Relaxed crystal structures

Sr2Ag2I (P-6m2), relaxed in r2SCAN:
{"group": "P-6m2", "cell": {"a": 4.669, "c": 8.986}, "sites": [["Sr", "2g", 0, 0, 0.2236], ["Ag", "1c", "1/3", "2/3", 0], ["Ag", "1e", "2/3", "1/3", 0], ["I", "1d", "1/3", "2/3", 0.5]]}

SrAg2Si2 (I4/mmm), relaxed in r2SCAN:
{"group": "I4/mmm", "cell": {"a": 4.386, "c": 10.506}, "sites": [["Sr", "2a", 0, 0, 0], ["Ag", "4d", 0, 0.5, 0.25], ["Si", "4e", 0, 0, 0.3891]]}

SrAgGe (P63/mmc), relaxed in r2SCAN:
{"group": "P6_3/mmc", "cell": {"a": 4.506, "c": 8.766}, "sites": [["Sr", "2a", 0, 0, 0], ["Ag", "2c", "1/3", "2/3", 0.25], ["Ge", "2d", "1/3", "2/3", 0.75]]}

SrAgSn (P63/mmc), relaxed in r2SCAN:
{"group": "P6_3/mmc", "cell": {"a": 4.794, "c": 8.712}, "sites": [["Sr", "2a", 0, 0, 0], ["Ag", "2c", "1/3", "2/3", 0.25], ["Sn", "2d", "1/3", "2/3", 0.75]]}

SrCa2Ag2 (Cmmm), relaxed in r2SCAN:
{"group": "Cmmm", "cell": {"a": 4.613, "b": 16.838, "c": 4.178}, "sites": [["Sr", "2a", 0, 0, 0], ["Ag", "4i", 0, 0.1992, 0], ["Ca", "4j", 0, 0.3412, 0.5]]}

SrCaAg (Cmcm), relaxed in r2SCAN:
{"group": "Cmcm", "cell": {"a": 4.261, "b": 22.79, "c": 4.521}, "sites": [["Sr", "4c", 0, 0.3153, 0.25], ["Ag", "4c", 0, 0.4617, 0.25], ["Ca", "4c", 0, 0.0673, 0.25]]}

BaSr2Ag2 (Cmmm), relaxed in r2SCAN:
{"group": "Cmmm", "cell": {"a": 4.792, "b": 17.868, "c": 4.505}, "sites": [["Ba", "2a", 0, 0, 0], ["Ag", "4i", 0, 0.2028, 0], ["Sr", "4j", 0, 0.3405, 0.5]]}

SrLaMgAg (F-43m), relaxed in r2SCAN:
{"group": "F-43m", "cell": {"a": 7.907}, "sites": [["Sr", "4a", 0, 0, 0], ["La", "4b", 0.5, 0.5, 0.5], ["Mg", "4c", 0.25, 0.25, 0.25], ["Ag", "4d", 0.75, 0.75, 0.75]]}

SrCaAg (Cmcm), relaxed in r2SCAN:
{"group": "Cmcm", "cell": {"a": 4.372, "b": 20.719, "c": 4.743}, "sites": [["Ca", "4c", 0, 0.3018, 0.25], ["Ag", "4c", 0, 0.459, 0.25], ["Sr", "4c", 0, 0.0819, 0.25]]}

Sr2Ca2Ag (I4/mmm), relaxed in r2SCAN:
{"group": "I4/mmm", "cell": {"a": 3.944, "c": 25.795}, "sites": [["Ag", "2a", 0, 0, 0], ["Sr", "4e", 0, 0, 0.4262], ["Ca", "4e", 0, 0, 0.1953]]}

BaSr3Ag (Amm2), relaxed in r2SCAN:
{"group": "Amm2", "cell": {"a": 4.615, "b": 4.366, "c": 24.555}, "sites": [["Sr", "2a", 0, 0, 0], ["Sr", "2b", 0.5, 0, 0.1347], ["Sr", "2b", 0.5, 0, 0.3903], ["Ag", "2b", 0.5, 0, 0.5298], ["Ba", "2a", 0, 0, 0.7649]]}

LiSrCa2Ag (Amm2), relaxed in r2SCAN:
{"group": "Amm2", "cell": {"a": 4.344, "b": 4.579, "c": 17.153}, "sites": [["Sr", "2a", 0, 0, 0], ["Ag", "2a", 0, 0, 0.1981], ["Li", "2a", 0, 0, 0.7877], ["Ca", "2b", 0.5, 0, 0.649], ["Ca", "2b", 0.5, 0, 0.3392]]}
